Relaxed structures from a DFT study of the etch step (*Ge)2GeCl2 + HCl(g) → (*Ge)GeCl3 + *GeH (HCl breaking the Ge-Ge back bond; once the site has reacted with 1 HCl) on Ge(111), with one Cl on each top Ge atom

They can include metastable forms and reference structures, such as a clean host or a free molecule. Learned potentials proposed many of the starting structures, and made any amorphous part.

A slab (Cl10Ge54H10), relaxed in r2SCAN+rVV10 with the first 27 atoms held:
74
Lattice="11.9997 0 0 -5.9999 10.3921 0 0 0 27.5" pbc="T T F"
H 0 0 6
H 4 0 6
H 8 0 6
H -2 3.464 6
H 2 3.464 6
H 6 3.464 6
H -4 6.928 6
H 0 6.928 6
H 4 6.928 6
Ge 0 0 7.541
Ge 4 0 7.541
Ge 8 0 7.541
Ge -2 3.464 7.541
Ge 2 3.464 7.541
Ge 6 3.464 7.541
Ge -4 6.928 7.541
Ge 0 6.928 7.541
Ge 4 6.928 7.541
Ge 0 2.309 8.357
Ge 4 2.309 8.357
Ge 8 2.309 8.357
Ge -2 5.773 8.357
Ge 2 5.773 8.357
Ge 6 5.773 8.357
Ge -4 9.237 8.357
Ge 0 9.237 8.357
Ge 4 9.237 8.357
Ge 3.999 2.248 10.731
Ge -0.012 2.318 10.797
Ge 8.015 2.317 10.797
Ge -1.998 5.783 10.79
Ge 2.018 5.769 10.802
Ge 5.984 5.766 10.802
Ge -4.027 9.207 10.811
Ge 0.03 9.21 10.81
Ge 4.002 9.253 10.816
Ge 4.002 4.522 11.52
Ge 1.999 1.146 11.554
Ge 6.005 1.149 11.553
Ge 0.003 4.634 11.609
Ge 8.003 4.633 11.61
Ge -1.996 8.088 11.621
Ge 10.004 1.162 11.674
Ge 2.045 8.071 11.697
Ge 5.961 8.069 11.699
Ge 4.009 4.565 13.932
Ge 5.968 1.248 13.969
Ge 2.045 1.253 13.97
H 4.012 6.107 13.976
Ge -0.007 4.68 14.056
Ge 8.018 4.68 14.057
Ge -1.993 8.14 14.071
Ge 10.005 1.192 14.151
Ge 1.99 8.175 14.186
Ge 6.028 8.183 14.187
Ge 4.007 0.073 14.805
Ge 1.996 3.534 14.807
Ge 6.021 3.528 14.806
Ge 0.11 0.142 14.858
Ge 7.904 0.135 14.855
Ge -1.993 3.521 14.86
Ge -3.978 6.977 14.883
Ge -0.005 6.976 14.884
Ge 4.011 7.627 15.501
Cl 4.02 5.877 16.751
Cl 0.572 0.391 16.95
Cl 7.438 0.387 16.945
Cl 4.006 0.034 16.954
Cl 1.941 3.443 16.954
Cl 6.075 3.434 16.953
Cl -1.99 3.526 17.015
Cl -3.977 6.933 17.037
Cl 0.001 6.934 17.038
Cl 4.006 9.022 17.143

A slab (Cl11Ge54H11), relaxed in r2SCAN+rVV10 with the first 27 atoms held:
76
Lattice="11.9997 0 0 -5.9999 10.3921 0 0 0 27.5" pbc="T T F"
H 0 0 6
H 4 0 6
H 8 0 6
H -2 3.464 6
H 2 3.464 6
H 6 3.464 6
H -4 6.928 6
H 0 6.928 6
H 4 6.928 6
Ge 0 0 7.541
Ge 4 0 7.541
Ge 8 0 7.541
Ge -2 3.464 7.541
Ge 2 3.464 7.541
Ge 6 3.464 7.541
Ge -4 6.928 7.541
Ge 0 6.928 7.541
Ge 4 6.928 7.541
Ge 0 2.309 8.357
Ge 4 2.309 8.357
Ge 8 2.309 8.357
Ge -2 5.773 8.357
Ge 2 5.773 8.357
Ge 6 5.773 8.357
Ge -4 9.237 8.357
Ge 0 9.237 8.357
Ge 4 9.237 8.357
Ge 3.998 2.25 10.733
Ge -0.011 2.317 10.798
Ge 8.015 2.315 10.798
Ge -1.998 5.782 10.791
Ge 2.017 5.77 10.802
Ge 5.986 5.766 10.802
Ge -4.026 9.207 10.81
Ge 0.028 9.211 10.81
Ge 4.002 9.253 10.815
Ge 4.002 4.524 11.52
Ge 1.998 1.145 11.558
Ge 6.004 1.15 11.554
Ge 0.004 4.633 11.611
Ge 8.004 4.631 11.61
Ge -1.996 8.087 11.62
Ge 10.005 1.161 11.677
Ge 2.043 8.073 11.695
Ge 5.961 8.07 11.696
Ge 4.011 4.557 13.933
Ge 5.965 1.248 13.971
Ge 2.046 1.251 13.975
H 4.01 6.1 13.987
Ge -0.005 4.678 14.059
Ge 8.02 4.677 14.056
Ge -1.992 8.138 14.069
Ge 10.006 1.191 14.155
Ge 1.982 8.179 14.182
Ge 6.037 8.184 14.181
Ge 4.007 0.069 14.811
Ge 1.997 3.531 14.812
Ge 6.024 3.527 14.812
Ge 0.112 0.139 14.868
Ge 7.902 0.138 14.856
Ge -1.992 3.52 14.864
Ge -3.974 6.973 14.881
Ge -0.007 6.974 14.886
Ge 4.011 7.612 15.473
Cl 4.032 5.894 16.766
Cl 7.426 0.399 16.943
Cl 4.005 0.025 16.958
Cl 0.58 0.364 16.962
Cl 1.946 3.439 16.958
Cl 6.076 3.446 16.958
Cl -1.988 3.527 17.017
Cl -3.986 6.94 17.031
Cl 0.003 6.935 17.039
Cl 3.977 9.036 17.115
H 5.63 8.368 18.833
Cl 6.287 8.16 19.918

A slab (Cl11Ge54H11), relaxed in r2SCAN+rVV10 with the first 27 atoms held:
76
Lattice="11.9997 0 0 -5.9999 10.3921 0 0 0 27.5" pbc="T T F"
H 0 0 6
H 4 0 6
H 8 0 6
H -2 3.464 6
H 2 3.464 6
H 6 3.464 6
H -4 6.928 6
H 0 6.928 6
H 4 6.928 6
Ge 0 0 7.541
Ge 4 0 7.541
Ge 8 0 7.541
Ge -2 3.464 7.541
Ge 2 3.464 7.541
Ge 6 3.464 7.541
Ge -4 6.928 7.541
Ge 0 6.928 7.541
Ge 4 6.928 7.541
Ge 0 2.309 8.357
Ge 4 2.309 8.357
Ge 8 2.309 8.357
Ge -2 5.773 8.357
Ge 2 5.773 8.357
Ge 6 5.773 8.357
Ge -4 9.237 8.357
Ge 0 9.237 8.357
Ge 4 9.237 8.357
Ge 0.004 2.316 10.792
Ge 4.005 2.302 10.786
Ge 8 2.319 10.793
Ge -1.997 5.77 10.797
Ge 2.016 5.798 10.796
Ge 5.993 5.794 10.794
Ge -3.998 9.22 10.806
Ge 0.019 9.22 10.805
Ge 3.994 9.247 10.774
Ge 2.001 1.141 11.605
Ge 6.004 1.14 11.605
Ge 10.002 1.169 11.611
Ge 0.02 4.629 11.609
Ge 4.003 4.605 11.602
Ge 7.989 4.631 11.619
Ge -1.991 8.073 11.643
Ge 2.035 8.093 11.681
Ge 5.965 8.1 11.656
Ge 2.002 1.072 14.045
Ge 6.028 1.066 14.047
Ge 4.031 4.476 14.03
Ge 10.002 1.266 14.06
Ge 0.066 4.64 14.056
Ge 7.966 4.645 14.07
Ge -1.983 8.004 14.099
Ge 2.461 8.031 14.133
Ge 5.606 8.051 14.092
H 4.073 5.9 14.598
Ge 2.005 3.387 14.833
Ge 6.033 3.367 14.833
Ge -1.982 3.58 14.848
Ge 0.241 6.956 14.828
Ge 7.787 6.966 14.834
Ge -1.988 10.323 14.838
Ge 2.077 10.361 14.806
Ge 5.936 10.378 14.8
Cl 3.725 7.163 16.937
Cl 0.013 0.099 16.978
Cl 7.997 0.123 16.972
Cl 2.016 3.448 16.982
Cl -1.982 3.54 17.002
Cl 5.976 3.455 16.986
Cl 0.057 6.895 17.009
Cl 7.862 6.959 16.996
Cl -1.993 10.377 16.995
H 5.432 8.799 18.644
Ge 2.534 7.577 18.841
Cl 2.722 5.601 19.768
Cl 5.089 8.499 19.855

A slab (Cl11Ge54H11), relaxed in r2SCAN+rVV10 with the first 27 atoms held:
76
Lattice="11.9997 0 0 -5.9999 10.3921 0 0 0 27.5" pbc="T T F"
H 0 0 6
H 4 0 6
H 8 0 6
H -2 3.464 6
H 2 3.464 6
H 6 3.464 6
H -4 6.928 6
H 0 6.928 6
H 4 6.928 6
Ge 0 0 7.541
Ge 4 0 7.541
Ge 8 0 7.541
Ge -2 3.464 7.541
Ge 2 3.464 7.541
Ge 6 3.464 7.541
Ge -4 6.928 7.541
Ge 0 6.928 7.541
Ge 4 6.928 7.541
Ge 0 2.309 8.357
Ge 4 2.309 8.357
Ge 8 2.309 8.357
Ge -2 5.773 8.357
Ge 2 5.773 8.357
Ge 6 5.773 8.357
Ge -4 9.237 8.357
Ge 0 9.237 8.357
Ge 4 9.237 8.357
Ge 0.004 2.318 10.793
Ge 4.004 2.293 10.755
Ge 8.027 2.323 10.792
Ge -1.988 5.77 10.793
Ge 2.012 5.776 10.792
Ge 5.998 5.787 10.822
Ge -4.07 9.195 10.843
Ge -0.006 9.245 10.754
Ge 4.013 9.227 10.822
Ge 6.014 1.158 11.537
Ge 2.011 1.142 11.554
Ge 10.018 1.152 11.633
Ge 0.019 4.626 11.627
Ge 4.01 4.581 11.574
Ge 8.01 4.631 11.633
Ge -2.001 8.095 11.553
Ge 1.977 8.102 11.57
Ge 5.924 8.035 11.875
Ge 2.093 1.214 13.968
Ge 6.041 1.173 13.95
Ge 4.103 4.573 13.995
Ge -1.903 8.126 13.968
Ge 2.007 8.182 13.992
Ge 10.056 1.188 14.091
Ge 8.064 4.645 14.091
Ge 0.068 4.653 14.084
H 4.293 6.053 14.343
H 3.373 7.591 14.345
Ge 6.039 8.1 14.565
Ge 4.061 0.03 14.783
Ge 8.007 0.067 14.783
Ge 6.072 3.427 14.785
Ge 2.083 3.503 14.837
Ge 0.071 6.973 14.834
Ge 0.121 0.13 14.874
Ge -1.931 3.497 14.865
Ge -3.826 6.962 14.875
Cl 3.036 6.372 16.779
Cl 4.056 0.022 16.931
Cl 7.751 0.082 16.916
Cl 5.972 3.179 16.916
Cl 0.434 0.476 16.972
Cl 2.077 3.338 16.979
Cl -1.977 3.463 17.019
Cl -3.365 7.048 16.972
Cl -0.068 7.034 16.977
Ge 4.899 7.439 17.004
Cl 5.931 6.133 18.354
Cl 4.298 8.983 18.365

A slab (Cl11Ge54H11), relaxed in r2SCAN+rVV10 with the first 27 atoms held:
76
Lattice="11.9997 0 0 -5.9999 10.3921 0 0 0 27.5" pbc="T T F"
H 0 0 6
H 4 0 6
H 8 0 6
H -2 3.464 6
H 2 3.464 6
H 6 3.464 6
H -4 6.928 6
H 0 6.928 6
H 4 6.928 6
Ge 0 0 7.541
Ge 4 0 7.541
Ge 8 0 7.541
Ge -2 3.464 7.541
Ge 2 3.464 7.541
Ge 6 3.464 7.541
Ge -4 6.928 7.541
Ge 0 6.928 7.541
Ge 4 6.928 7.541
Ge 0 2.309 8.358
Ge 4 2.309 8.358
Ge 8 2.309 8.358
Ge -2 5.773 8.358
Ge 2 5.773 8.358
Ge 6 5.773 8.358
Ge -4 9.237 8.358
Ge 0 9.237 8.358
Ge 4 9.237 8.358
Ge 3.972 2.281 10.744
Ge -0.011 2.318 10.797
Ge 8.021 2.305 10.788
Ge -1.979 5.783 10.782
Ge 2.011 5.793 10.8
Ge 5.99 5.751 10.814
Ge -4.055 9.181 10.843
Ge 4.019 9.224 10.828
Ge 0.009 9.264 10.771
Ge 1.985 1.126 11.557
Ge 5.984 1.191 11.552
Ge 0.016 4.634 11.62
Ge 3.989 4.557 11.562
Ge 8.028 4.617 11.577
Ge -1.975 8.099 11.571
Ge 1.991 8.12 11.621
Ge 10.012 1.141 11.652
Ge 5.943 8.007 11.835
Ge 2.05 1.2 13.971
Ge 5.982 1.29 13.971
Ge 4.041 4.614 13.982
Ge 8.085 4.651 14.005
Ge -1.851 8.151 13.993
Ge 10.04 1.178 14.118
Ge 0.047 4.672 14.074
Ge 1.992 8.262 14.063
H 4.08 6.127 14.191
H 3.343 7.688 14.492
Ge 6.125 8.079 14.471
Ge 4.042 0.061 14.785
Ge 7.923 0.181 14.821
Ge 2.039 3.487 14.798
Ge 6.063 3.577 14.796
Ge -3.748 6.93 14.833
Ge 0.103 0.095 14.903
Ge -1.936 3.492 14.854
Ge 0.113 6.981 14.867
Ge 4.908 7.494 16.702
Cl 7.355 0.614 16.874
Cl 1.917 3.258 16.94
Cl 6.164 3.728 16.942
Cl 3.57 5.827 16.917
Cl -3.192 6.643 16.893
Cl -2.049 10.375 16.932
Cl 0.407 0.276 17.03
Cl -1.92 3.352 17.003
Cl 0.205 7.048 17.015
Cl 3.544 9.082 17.163
Cl 6.104 7.372 18.466
